Relaxed structures from a DFT study of BCl3 adsorbed on bare β-Mo2N(001)

They can include metastable forms and reference structures, such as a clean host or a free molecule. Learned potentials proposed many of the starting structures, and made any amorphous part.

A slab (BCl3Mo64N32), relaxed in r2SCAN+rVV10 with the first 48 atoms held:
100
Lattice="12.0144 0 0 0 12.0144 0 0 0 27" pbc="T T F"
Mo 3.004 0 5
Mo 9.011 0 5
Mo 0 3.004 5
Mo 6.007 3.004 5
Mo 3.004 6.007 5
Mo 9.011 6.007 5
Mo 0 9.011 5
Mo 6.007 9.011 5
N 4.505 1.502 5.111
N 10.513 1.502 5.111
N 1.502 4.505 5.111
N 7.509 4.505 5.111
N 4.505 7.509 5.111
N 10.513 7.509 5.111
N 1.502 10.513 5.111
N 7.509 10.513 5.111
Mo 0 0 5.221
Mo 6.007 0 5.221
Mo 3.004 3.004 5.221
Mo 9.011 3.004 5.221
Mo 0 6.007 5.221
Mo 6.007 6.007 5.221
Mo 3.004 9.011 5.221
Mo 9.011 9.011 5.221
Mo 1.502 1.502 6.975
Mo 7.509 1.502 6.975
Mo 4.505 4.505 6.975
Mo 10.513 4.505 6.975
Mo 1.502 7.509 6.975
Mo 7.509 7.509 6.975
Mo 4.505 10.513 6.975
Mo 10.513 10.513 6.975
N 3.004 0 7.085
N 9.011 0 7.085
N 0 3.004 7.085
N 6.007 3.004 7.085
N 3.004 6.007 7.085
N 9.011 6.007 7.085
N 0 9.011 7.085
N 6.007 9.011 7.085
Mo 4.505 1.502 7.196
Mo 10.513 1.502 7.196
Mo 1.502 4.505 7.196
Mo 7.509 4.505 7.196
Mo 4.505 7.509 7.196
Mo 10.513 7.509 7.196
Mo 1.502 10.513 7.196
Mo 7.509 10.513 7.196
N 1.508 1.5 9.063
N 7.508 1.5 9.076
N 4.501 4.49 9.076
N 10.498 4.519 9.071
N 1.502 7.511 9.077
N 7.508 7.506 9.091
N 4.505 10.512 9.06
N 10.53 10.519 9.083
Mo 0.035 0.025 9.189
Mo 5.997 0.011 9.174
Mo 2.988 2.98 9.157
Mo 8.994 3.005 9.184
Mo 6.001 5.987 9.191
Mo 12.01 6.024 9.184
Mo 2.989 9.022 9.175
Mo 9.024 9.011 9.189
Mo 9.027 0.009 9.303
Mo 5.995 2.991 9.314
Mo 11.983 3.032 9.286
Mo 2.99 5.988 9.302
Mo 9.007 6.014 9.308
Mo 0.009 9.021 9.316
Mo 6.012 9.009 9.295
Mo 3.012 12.002 9.302
Mo 4.478 1.468 11.026
Mo 10.5 1.504 10.964
Mo 1.503 4.508 10.96
Mo 7.504 4.508 10.965
Mo 4.513 7.5 10.959
Mo 10.511 7.516 10.966
Mo 1.538 10.529 11.032
Mo 4.542 10.475 11.046
Mo 7.519 10.507 10.96
Mo 1.501 1.456 11.147
Mo 7.527 1.514 11.06
Mo 10.518 4.501 11.054
Mo 4.538 4.572 11.066
Mo 1.492 7.476 11.061
Mo 7.5 7.524 11.078
Mo 10.45 10.484 11.07
N 3.011 3.067 11.256
N 3.023 8.972 11.31
N 6.041 11.992 11.31
N 11.931 11.989 11.3
N 9.008 3.018 11.377
N 6.035 6.025 11.395
N 11.998 6.005 11.379
N 8.996 8.987 11.395
B 2.43 0.57 12.981
Cl 4.136 1.055 13.577
Cl 1.155 1.839 13.633
Cl 1.975 10.874 13.587

A slab (BCl3Mo64N32), relaxed in r2SCAN+rVV10 with the first 48 atoms held:
100
Lattice="12.0144 0 0 0 12.0144 0 0 0 27" pbc="T T F"
Mo 3.004 0 5
Mo 9.011 0 5
Mo 0 3.004 5
Mo 6.007 3.004 5
Mo 3.004 6.007 5
Mo 9.011 6.007 5
Mo 0 9.011 5
Mo 6.007 9.011 5
N 4.505 1.502 5.111
N 10.513 1.502 5.111
N 1.502 4.505 5.111
N 7.509 4.505 5.111
N 4.505 7.509 5.111
N 10.513 7.509 5.111
N 1.502 10.513 5.111
N 7.509 10.513 5.111
Mo 0 0 5.221
Mo 6.007 0 5.221
Mo 3.004 3.004 5.221
Mo 9.011 3.004 5.221
Mo 0 6.007 5.221
Mo 6.007 6.007 5.221
Mo 3.004 9.011 5.221
Mo 9.011 9.011 5.221
Mo 1.502 1.502 6.975
Mo 7.509 1.502 6.975
Mo 4.505 4.505 6.975
Mo 10.513 4.505 6.975
Mo 1.502 7.509 6.975
Mo 7.509 7.509 6.975
Mo 4.505 10.513 6.975
Mo 10.513 10.513 6.975
N 3.004 0 7.085
N 9.011 0 7.085
N 0 3.004 7.085
N 6.007 3.004 7.085
N 3.004 6.007 7.085
N 9.011 6.007 7.085
N 0 9.011 7.085
N 6.007 9.011 7.085
Mo 4.505 1.502 7.196
Mo 10.513 1.502 7.196
Mo 1.502 4.505 7.196
Mo 7.509 4.505 7.196
Mo 4.505 7.509 7.196
Mo 10.513 7.509 7.196
Mo 1.502 10.513 7.196
Mo 7.509 10.513 7.196
N 1.501 1.502 9.06
N 7.493 1.497 9.078
N 4.505 4.504 9.076
N 10.511 4.506 9.091
N 1.508 7.526 9.081
N 7.523 7.495 9.071
N 4.503 10.517 9.062
N 10.515 10.513 9.076
Mo 3.016 2.992 9.175
Mo 8.993 3 9.191
Mo 0.002 6.023 9.189
Mo 6.01 5.99 9.184
Mo 3.026 9.042 9.18
Mo 9.028 9.007 9.184
Mo 0.012 12.001 9.175
Mo 5.98 11.995 9.168
Mo 2.993 0.011 9.303
Mo 5.997 2.992 9.315
Mo 12.012 3.008 9.295
Mo 3.015 6.025 9.303
Mo 9.017 6.002 9.308
Mo 0.012 9.021 9.316
Mo 6.037 8.98 9.286
Mo 8.992 12.002 9.303
Mo 1.465 1.54 11.046
Mo 4.472 1.478 11.028
Mo 10.504 1.508 10.959
Mo 1.496 4.515 10.959
Mo 7.512 4.499 10.965
Mo 4.507 7.5 10.964
Mo 10.52 7.507 10.965
Mo 1.522 10.548 11.03
Mo 7.515 10.512 10.962
Mo 7.574 1.533 11.067
Mo 4.517 4.529 11.06
Mo 10.526 4.494 11.078
Mo 1.472 7.446 11.069
Mo 7.504 7.515 11.054
Mo 4.475 10.527 11.146
Mo 10.485 10.502 11.061
N 6.078 0.012 11.271
N 11.978 0.02 11.31
N 2.983 3.039 11.31
N 2.985 8.934 11.287
N 9.028 3.029 11.395
N 6.023 6.006 11.378
N 11.99 5.991 11.395
N 9.011 8.995 11.378
B 3.577 11.444 12.981
Cl 4.052 1.138 13.58
Cl 4.847 10.171 13.634
Cl 1.868 10.98 13.584

A slab (BCl3Mo64N32), relaxed in r2SCAN+rVV10 with the first 48 atoms held:
100
Lattice="12.0144 0 0 0 12.0144 0 0 0 27" pbc="T T F"
Mo 3.004 0 5
Mo 9.011 0 5
Mo 0 3.004 5
Mo 6.007 3.004 5
Mo 3.004 6.007 5
Mo 9.011 6.007 5
Mo 0 9.011 5
Mo 6.007 9.011 5
N 4.505 1.502 5.111
N 10.513 1.502 5.111
N 1.502 4.505 5.111
N 7.509 4.505 5.111
N 4.505 7.509 5.111
N 10.513 7.509 5.111
N 1.502 10.513 5.111
N 7.509 10.513 5.111
Mo 0 0 5.221
Mo 6.007 0 5.221
Mo 3.004 3.004 5.221
Mo 9.011 3.004 5.221
Mo 0 6.007 5.221
Mo 6.007 6.007 5.221
Mo 3.004 9.011 5.221
Mo 9.011 9.011 5.221
Mo 1.502 1.502 6.975
Mo 7.509 1.502 6.975
Mo 4.505 4.505 6.975
Mo 10.513 4.505 6.975
Mo 1.502 7.509 6.975
Mo 7.509 7.509 6.975
Mo 4.505 10.513 6.975
Mo 10.513 10.513 6.975
N 3.004 0 7.085
N 9.011 0 7.085
N 0 3.004 7.085
N 6.007 3.004 7.085
N 3.004 6.007 7.085
N 9.011 6.007 7.085
N 0 9.011 7.085
N 6.007 9.011 7.085
Mo 4.505 1.502 7.196
Mo 10.513 1.502 7.196
Mo 1.502 4.505 7.196
Mo 7.509 4.505 7.196
Mo 4.505 7.509 7.196
Mo 10.513 7.509 7.196
Mo 1.502 10.513 7.196
Mo 7.509 10.513 7.196
Mo 6.017 6.012 8.97
N 1.515 1.519 9.092
N 7.52 1.488 9.067
N 4.523 4.516 9.102
N 10.501 4.496 9.056
Mo 11.986 5.986 9.054
N 1.474 7.497 9.11
N 7.505 7.501 9.069
N 4.489 10.491 9.086
N 10.492 10.518 9.072
Mo 12.01 0.019 9.177
Mo 3.032 3.035 9.236
Mo 9.033 3.011 9.19
Mo 2.975 5.985 9.248
Mo 2.975 8.977 9.237
Mo 8.984 8.978 9.217
Mo 6.011 12 9.183
Mo 6.038 2.986 9.286
Mo 11.98 2.967 9.302
Mo 9 6.014 9.294
Mo 6.034 9.044 9.294
Mo 11.975 9.024 9.296
Mo 3.007 12.011 9.303
Mo 9.003 12.007 9.311
Mo 4.509 1.471 10.961
Mo 10.524 1.506 10.974
Mo 1.496 4.534 11.049
Mo 7.407 4.45 10.969
Mo 10.432 4.451 11.049
N 6.049 6.005 10.989
Mo 10.629 7.553 11.002
Mo 7.502 10.528 10.968
Mo 1.492 10.552 10.96
Mo 1.465 1.479 11.076
Mo 7.498 1.518 11.051
Mo 4.4 4.431 11.136
N 11.98 5.955 11.114
Mo 4.593 7.521 11.082
Mo 1.624 7.582 11.141
Mo 7.558 7.635 11.095
Mo 10.534 10.526 11.055
Mo 4.517 10.561 11.067
N 6.032 0.015 11.378
N 11.99 0.001 11.388
N 2.957 2.879 11.391
N 8.994 2.958 11.372
N 9.062 9.079 11.378
N 3.028 9.154 11.378
B 3.033 6.026 11.617
Cl 5.967 3.901 13.067
Cl 6.096 8.079 13.094
Cl 0.069 8.173 13.079

A slab (BCl3Mo64N32), relaxed in rev-vdW-DF2 with the first 48 atoms held:
100
Lattice="12.0456 0 0 0 12.0456 0 0 0 27.0702" pbc="T T F"
Mo 3.012 0 5.013
Mo 9.034 0 5.013
Mo 0 3.012 5.013
Mo 6.023 3.012 5.013
Mo 3.012 6.023 5.013
Mo 9.034 6.023 5.013
Mo 0 9.034 5.013
Mo 6.023 9.034 5.013
N 4.517 1.506 5.124
N 10.54 1.506 5.124
N 1.506 4.517 5.124
N 7.529 4.517 5.124
N 4.517 7.529 5.124
N 10.54 7.529 5.124
N 1.506 10.54 5.124
N 7.529 10.54 5.124
Mo 0 0 5.235
Mo 6.023 0 5.235
Mo 3.012 3.012 5.235
Mo 9.034 3.012 5.235
Mo 0 6.023 5.235
Mo 6.023 6.023 5.235
Mo 3.012 9.034 5.235
Mo 9.034 9.034 5.235
Mo 1.506 1.506 6.993
Mo 7.529 1.506 6.993
Mo 4.517 4.517 6.993
Mo 10.54 4.517 6.993
Mo 1.506 7.529 6.993
Mo 7.529 7.529 6.993
Mo 4.517 10.54 6.993
Mo 10.54 10.54 6.993
N 3.012 0 7.103
N 9.034 0 7.103
N 0 3.012 7.103
N 6.023 3.012 7.103
N 3.012 6.023 7.103
N 9.034 6.023 7.103
N 0 9.034 7.103
N 6.023 9.034 7.103
Mo 4.517 1.506 7.215
Mo 10.54 1.506 7.215
Mo 1.506 4.517 7.215
Mo 7.529 4.517 7.215
Mo 4.517 7.529 7.215
Mo 10.54 7.529 7.215
Mo 1.506 10.54 7.215
Mo 7.529 10.54 7.215
N 1.506 1.505 9.09
N 7.514 1.502 9.105
N 4.516 4.516 9.104
N 10.539 4.517 9.115
N 1.51 7.543 9.107
N 7.541 7.516 9.098
N 4.515 10.543 9.087
N 10.541 10.54 9.103
Mo 3.024 3.001 9.202
Mo 9.021 3.009 9.211
Mo 0.002 6.035 9.21
Mo 6.025 6.011 9.206
Mo 9.047 9.031 9.206
Mo 3.03 9.061 9.206
Mo 0.01 12.032 9.201
Mo 5.999 12.03 9.199
Mo 3.003 0.008 9.318
Mo 6.013 3.001 9.332
Mo 12.042 3.016 9.315
Mo 3.021 6.038 9.324
Mo 9.04 6.018 9.327
Mo 0.01 9.044 9.333
Mo 6.048 9.008 9.306
Mo 9.018 12.035 9.323
Mo 10.53 1.513 11.001
Mo 1.499 4.527 11.001
Mo 7.529 4.51 11.005
Mo 4.519 7.518 11.004
Mo 10.547 7.528 11.006
Mo 7.537 10.538 11.002
Mo 1.471 1.54 11.08
Mo 4.48 1.481 11.068
Mo 7.584 1.535 11.1
Mo 4.526 4.539 11.094
Mo 10.549 4.509 11.109
Mo 1.478 7.474 11.101
Mo 7.525 7.532 11.089
Mo 10.516 10.532 11.094
Mo 1.528 10.577 11.069
Mo 4.489 10.559 11.175
N 6.088 0.012 11.305
N 12.011 0.021 11.337
N 2.991 3.045 11.338
N 2.995 8.966 11.314
N 9.047 3.034 11.41
N 6.036 6.021 11.395
N 12.023 6.01 11.41
N 9.036 9.021 11.395
B 3.574 11.487 13.013
Cl 4.054 1.151 13.616
Cl 1.861 11.016 13.616
Cl 4.844 10.212 13.666

A slab (BCl3Mo64N32), relaxed in vdW-DF2 with the first 48 atoms held:
100
Lattice="12.3616 0 0 0 12.3616 0 0 0 27.7803" pbc="T T F"
Mo 3.091 0 5.144
Mo 9.271 0 5.144
Mo 0 3.091 5.144
Mo 6.181 3.091 5.144
Mo 3.091 6.181 5.144
Mo 9.271 6.181 5.144
Mo 0 9.271 5.144
Mo 6.181 9.271 5.144
N 4.635 1.545 5.259
N 10.817 1.545 5.259
N 1.545 4.635 5.259
N 7.726 4.635 5.259
N 4.635 7.726 5.259
N 10.817 7.726 5.259
N 1.545 10.817 5.259
N 7.726 10.817 5.259
Mo 0 0 5.372
Mo 6.181 0 5.372
Mo 3.091 3.091 5.372
Mo 9.271 3.091 5.372
Mo 0 6.181 5.372
Mo 6.181 6.181 5.372
Mo 3.091 9.271 5.372
Mo 9.271 9.271 5.372
Mo 1.545 1.545 7.177
Mo 7.726 1.545 7.177
Mo 4.635 4.635 7.177
Mo 10.817 4.635 7.177
Mo 1.545 7.726 7.177
Mo 7.726 7.726 7.177
Mo 4.635 10.817 7.177
Mo 10.817 10.817 7.177
N 3.091 0 7.29
N 9.271 0 7.29
N 0 3.091 7.29
N 6.181 3.091 7.29
N 3.091 6.181 7.29
N 9.271 6.181 7.29
N 0 9.271 7.29
N 6.181 9.271 7.29
Mo 4.635 1.545 7.404
Mo 10.817 1.545 7.404
Mo 1.545 4.635 7.404
Mo 7.726 4.635 7.404
Mo 4.635 7.726 7.404
Mo 10.817 7.726 7.404
Mo 1.545 10.817 7.404
Mo 7.726 10.817 7.404
N 1.545 1.545 9.335
N 4.631 10.823 9.346
N 7.707 1.538 9.359
N 4.634 4.632 9.356
N 10.814 4.637 9.373
N 1.554 7.747 9.362
N 7.74 7.712 9.35
N 10.821 10.818 9.357
Mo 3.105 3.08 9.453
Mo 9.254 3.084 9.464
Mo 0.004 6.196 9.463
Mo 6.183 6.163 9.456
Mo 3.121 9.31 9.465
Mo 9.29 9.269 9.457
Mo 0.011 12.346 9.452
Mo 6.147 12.335 9.451
Mo 3.075 0.014 9.612
Mo 6.174 3.081 9.624
Mo 12.357 3.097 9.599
Mo 3.103 6.201 9.61
Mo 9.277 6.176 9.617
Mo 6.214 9.238 9.595
Mo 0.009 9.277 9.625
Mo 9.251 12.349 9.61
Mo 10.811 1.546 11.305
Mo 1.544 4.643 11.306
Mo 7.729 4.631 11.313
Mo 4.631 7.716 11.309
Mo 10.823 7.723 11.313
Mo 7.732 10.824 11.308
Mo 4.612 1.531 11.364
Mo 1.505 1.588 11.379
Mo 7.804 1.591 11.409
Mo 10.831 4.623 11.421
Mo 4.654 4.669 11.402
Mo 1.504 7.653 11.411
Mo 7.719 7.735 11.396
Mo 1.554 10.843 11.367
Mo 10.776 10.798 11.402
Mo 4.598 10.832 11.504
N 6.257 0.02 11.595
N 12.324 0.018 11.639
N 3.072 3.127 11.64
N 3.062 9.187 11.615
N 9.295 3.121 11.726
N 6.2 6.183 11.706
N 12.334 6.159 11.725
N 9.268 9.252 11.706
B 3.729 11.722 13.436
Cl 4.193 1.106 14.028
Cl 1.982 11.272 14.034
Cl 5.013 10.433 14.093

A slab (BCl3Mo64N32), relaxed in rev-vdW-DF2 with the first 48 atoms held:
100
Lattice="12.0456 0 0 0 12.0456 0 0 0 27.0702" pbc="T T F"
Mo 3.012 0 5.013
Mo 9.034 0 5.013
Mo 0 3.012 5.013
Mo 6.023 3.012 5.013
Mo 3.012 6.023 5.013
Mo 9.034 6.023 5.013
Mo 0 9.034 5.013
Mo 6.023 9.034 5.013
N 4.517 1.506 5.124
N 10.54 1.506 5.124
N 1.506 4.517 5.124
N 7.529 4.517 5.124
N 4.517 7.529 5.124
N 10.54 7.529 5.124
N 1.506 10.54 5.124
N 7.529 10.54 5.124
Mo 0 0 5.235
Mo 6.023 0 5.235
Mo 3.012 3.012 5.235
Mo 9.034 3.012 5.235
Mo 0 6.023 5.235
Mo 6.023 6.023 5.235
Mo 3.012 9.034 5.235
Mo 9.034 9.034 5.235
Mo 1.506 1.506 6.993
Mo 7.529 1.506 6.993
Mo 4.517 4.517 6.993
Mo 10.54 4.517 6.993
Mo 1.506 7.529 6.993
Mo 7.529 7.529 6.993
Mo 4.517 10.54 6.993
Mo 10.54 10.54 6.993
N 3.012 0 7.103
N 9.034 0 7.103
N 0 3.012 7.103
N 6.023 3.012 7.103
N 3.012 6.023 7.103
N 9.034 6.023 7.103
N 0 9.034 7.103
N 6.023 9.034 7.103
Mo 4.517 1.506 7.215
Mo 10.54 1.506 7.215
Mo 1.506 4.517 7.215
Mo 7.529 4.517 7.215
Mo 4.517 7.529 7.215
Mo 10.54 7.529 7.215
Mo 1.506 10.54 7.215
Mo 7.529 10.54 7.215
Mo 6.032 6.029 9.023
N 1.516 1.52 9.116
N 7.537 1.492 9.093
N 4.532 4.523 9.123
N 10.528 4.509 9.086
Mo 12.023 6.009 9.121
N 1.482 7.524 9.121
N 7.53 7.524 9.088
N 4.504 10.522 9.108
N 10.521 10.548 9.099
Mo 12.043 0.018 9.2
Mo 9.049 3.017 9.21
Mo 9.014 9.002 9.238
Mo 6.024 12.033 9.205
Mo 3.034 3.039 9.256
Mo 6.05 2.994 9.303
Mo 12.019 2.987 9.323
Mo 2.988 6.003 9.261
Mo 9.027 6.031 9.309
Mo 2.987 9.005 9.253
Mo 6.04 9.059 9.311
Mo 12.009 9.051 9.313
Mo 3.014 12.042 9.325
Mo 9.026 12.039 9.328
Mo 4.519 1.476 11.003
Mo 10.55 1.512 11.012
Mo 7.436 4.46 11.009
N 6.066 6.021 11.049
Mo 10.645 7.58 11.047
Mo 1.496 10.574 11.005
Mo 7.523 10.557 11.006
Mo 1.472 1.484 11.107
Mo 7.524 1.52 11.084
Mo 1.503 4.536 11.097
Mo 10.468 4.474 11.084
Mo 4.596 7.55 11.123
Mo 7.557 7.649 11.127
Mo 4.527 10.579 11.097
Mo 10.557 10.559 11.089
Mo 4.43 4.448 11.165
N 12.007 5.967 11.191
Mo 1.587 7.578 11.168
N 6.044 0.011 11.392
N 12.023 0.004 11.404
N 2.972 2.9 11.41
N 9.024 2.972 11.391
N 9.076 9.094 11.396
N 3.022 9.155 11.39
B 3.04 6.04 11.629
Cl 5.989 3.88 13.088
Cl 6.102 8.14 13.12
Cl 0.062 8.235 13.102

A slab (BCl3Mo64N32), relaxed in vdW-DF2 with the first 48 atoms held:
100
Lattice="12.3616 0 0 0 12.3616 0 0 0 27.7803" pbc="T T F"
Mo 3.091 0 5.144
Mo 9.271 0 5.144
Mo 0 3.091 5.144
Mo 6.181 3.091 5.144
Mo 3.091 6.181 5.144
Mo 9.271 6.181 5.144
Mo 0 9.271 5.144
Mo 6.181 9.271 5.144
N 4.635 1.545 5.259
N 10.817 1.545 5.259
N 1.545 4.635 5.259
N 7.726 4.635 5.259
N 4.635 7.726 5.259
N 10.817 7.726 5.259
N 1.545 10.817 5.259
N 7.726 10.817 5.259
Mo 0 0 5.372
Mo 6.181 0 5.372
Mo 3.091 3.091 5.372
Mo 9.271 3.091 5.372
Mo 0 6.181 5.372
Mo 6.181 6.181 5.372
Mo 3.091 9.271 5.372
Mo 9.271 9.271 5.372
Mo 1.545 1.545 7.177
Mo 7.726 1.545 7.177
Mo 4.635 4.635 7.177
Mo 10.817 4.635 7.177
Mo 1.545 7.726 7.177
Mo 7.726 7.726 7.177
Mo 4.635 10.817 7.177
Mo 10.817 10.817 7.177
N 3.091 0 7.29
N 9.271 0 7.29
N 0 3.091 7.29
N 6.181 3.091 7.29
N 3.091 6.181 7.29
N 9.271 6.181 7.29
N 0 9.271 7.29
N 6.181 9.271 7.29
Mo 4.635 1.545 7.404
Mo 10.817 1.545 7.404
Mo 1.545 4.635 7.404
Mo 7.726 4.635 7.404
Mo 4.635 7.726 7.404
Mo 10.817 7.726 7.404
Mo 1.545 10.817 7.404
Mo 7.726 10.817 7.404
Mo 6.192 6.18 9.202
N 7.74 1.532 9.346
N 10.802 4.627 9.335
Mo 12.325 6.154 9.291
Mo 12.359 0.02 9.443
N 1.56 1.565 9.37
N 4.656 4.646 9.395
N 1.514 7.712 9.416
N 7.721 7.713 9.356
N 4.622 10.791 9.368
N 10.795 10.819 9.352
Mo 6.189 12.346 9.45
Mo 3.115 3.122 9.512
Mo 9.292 3.1 9.467
Mo 3.053 6.153 9.537
Mo 3.071 9.238 9.517
Mo 9.249 9.237 9.495
Mo 12.31 3.04 9.603
Mo 6.214 3.077 9.591
Mo 9.258 6.191 9.603
Mo 6.224 9.314 9.6
Mo 12.319 9.273 9.607
Mo 3.094 12.359 9.605
Mo 9.261 12.351 9.613
Mo 4.643 1.497 11.302
Mo 10.835 1.543 11.319
Mo 7.601 4.592 11.307
N 6.221 6.178 11.275
Mo 10.956 7.753 11.343
Mo 7.717 10.849 11.311
Mo 1.531 10.88 11.301
Mo 1.507 1.528 11.413
Mo 7.712 1.565 11.388
Mo 10.703 4.553 11.392
Mo 1.525 4.696 11.387
N 12.314 6.11 11.402
Mo 4.741 7.701 11.425
Mo 7.806 7.878 11.444
Mo 10.838 10.826 11.392
Mo 4.642 10.865 11.406
Mo 4.477 4.549 11.483
Mo 1.733 7.825 11.497
N 6.208 0.013 11.709
N 12.333 0.004 11.718
N 3.032 2.948 11.724
N 9.241 3.026 11.712
N 3.123 9.441 11.722
N 9.335 9.359 11.718
B 3.117 6.2 11.951
Cl 6.073 4.072 13.489
Cl 6.33 8.234 13.518
Cl 0.149 8.33 13.509
